Relaxed structures: Fm-3m K2Pt(110) on Fd-3m Si(110)

1 cell of K2Pt(110) on 2 of Si(110), with [1-10] along [001]; the film is strained by +2.5% and +2.5% in the plane and −2.3% along its normal. The learned potential PET-MAD placed the film on the substrate, for up to three pairs of terminations. DFT then relaxed up to 6 Å on each side of the interface, with the rest of the substrate held and the rest of the film rigid, and the same atoms of each slab alone.

The interface (4 H, 18 K, 9 Pt and 48 Si atoms), relaxed in r2SCAN+rVV10:
79
Lattice="0 5.431 0 -7.6806 0 0 0 0 60.48" pbc="T T F"
H -7.673 2.223 7.757
H -3.832 2.223 7.757
H -5.749 4.58 7.757
H -1.909 4.58 7.757
Si -5.753 0.02 8.973
Si -1.913 0.02 8.973
Si -7.672 1.355 8.974
Si -3.832 1.355 8.974
Si -7.675 2.723 10.873
Si -3.835 2.723 10.873
Si -5.754 4.077 10.872
Si -1.914 4.077 10.872
Si -5.758 0.004 12.787
Si -1.918 0.004 12.787
Si -7.677 1.359 12.785
Si -3.836 1.359 12.785
Si -3.84 2.716 14.7
Si 0 2.716 14.7
Si -5.76 4.073 14.7
Si -1.92 4.073 14.7
Si -5.76 0 16.62
Si -1.92 0 16.62
Si -3.84 1.358 16.62
Si 0 1.358 16.62
Si -3.84 2.716 18.54
Si 0 2.716 18.54
Si -5.76 4.073 18.54
Si -1.92 4.073 18.54
Si -5.76 0 20.461
Si -1.92 0 20.461
Si -3.84 1.358 20.461
Si 0 1.358 20.461
Si -3.84 2.716 22.381
Si 0 2.716 22.381
Si -5.76 4.073 22.381
Si -1.92 4.073 22.381
Si -5.76 0 24.301
Si -1.92 0 24.301
Si -3.84 1.358 24.301
Si 0 1.358 24.301
Si -5.761 4.048 26.207
Si -1.921 4.08 26.212
Si -3.824 2.702 26.251
Si -0.019 2.702 26.25
Si -5.762 0.1 28.054
Si -3.785 1.351 28.201
Si -0.058 1.351 28.201
Si -1.922 5.327 28.187
Si -5.764 3.76 29.49
Si -3.798 2.691 30.172
Si -0.048 2.691 30.173
Si -1.923 4.087 30.16
Pt -5.765 2.504 31.499
K -3.91 5.333 32.243
K -7.622 5.332 32.254
K -3.793 2.622 34.617
K -0.111 2.622 34.618
Pt -1.946 5.35 34.754
Pt -5.789 2.635 37.235
K -3.895 5.352 37.231
K -0.005 5.351 37.232
K -3.845 2.635 39.822
K -0.055 2.636 39.822
Pt -1.949 5.351 39.825
Pt -5.789 2.635 42.415
K -3.895 5.352 42.412
K -0.005 5.351 42.412
K -3.845 2.635 45.002
K -0.055 2.636 45.002
Pt -1.949 5.351 45.005
Pt -5.789 2.635 47.595
K -3.895 5.352 47.592
K -0.005 5.351 47.592
K -3.826 2.638 50.132
K -0.071 2.638 50.127
Pt -1.954 5.353 50.255
Pt -5.793 2.638 52.57
K -7.557 5.355 52.729
K -4.019 5.356 52.73

The strained slab of Fm-3m K2Pt(110) alone (18 K and 9 Pt atoms), relaxed in r2SCAN+rVV10:
27
Lattice="0 5.431 0 -7.6806 0 0 0 0 34.56" pbc="T T F"
K -7.57 5.364 6.965
K -4.031 5.364 6.962
Pt -5.804 2.647 7.125
Pt -1.967 5.361 9.438
K -3.839 2.646 9.563
K -0.083 2.646 9.566
Pt -5.803 2.643 12.102
K -3.909 5.36 12.099
K -0.019 5.359 12.099
K -3.859 2.643 14.689
K -0.069 2.645 14.689
Pt -1.963 5.359 14.692
Pt -5.803 2.643 17.282
K -3.909 5.36 17.279
K -0.019 5.359 17.279
K -3.859 2.643 19.869
K -0.069 2.645 19.869
Pt -1.963 5.359 19.872
Pt -5.803 2.643 22.463
K -3.909 5.36 22.459
K -0.019 5.359 22.46
K -3.84 2.646 24.999
K -0.086 2.646 24.994
Pt -1.969 5.361 25.122
Pt -5.807 2.646 27.437
K -7.571 5.363 27.596
K -4.033 5.364 27.598
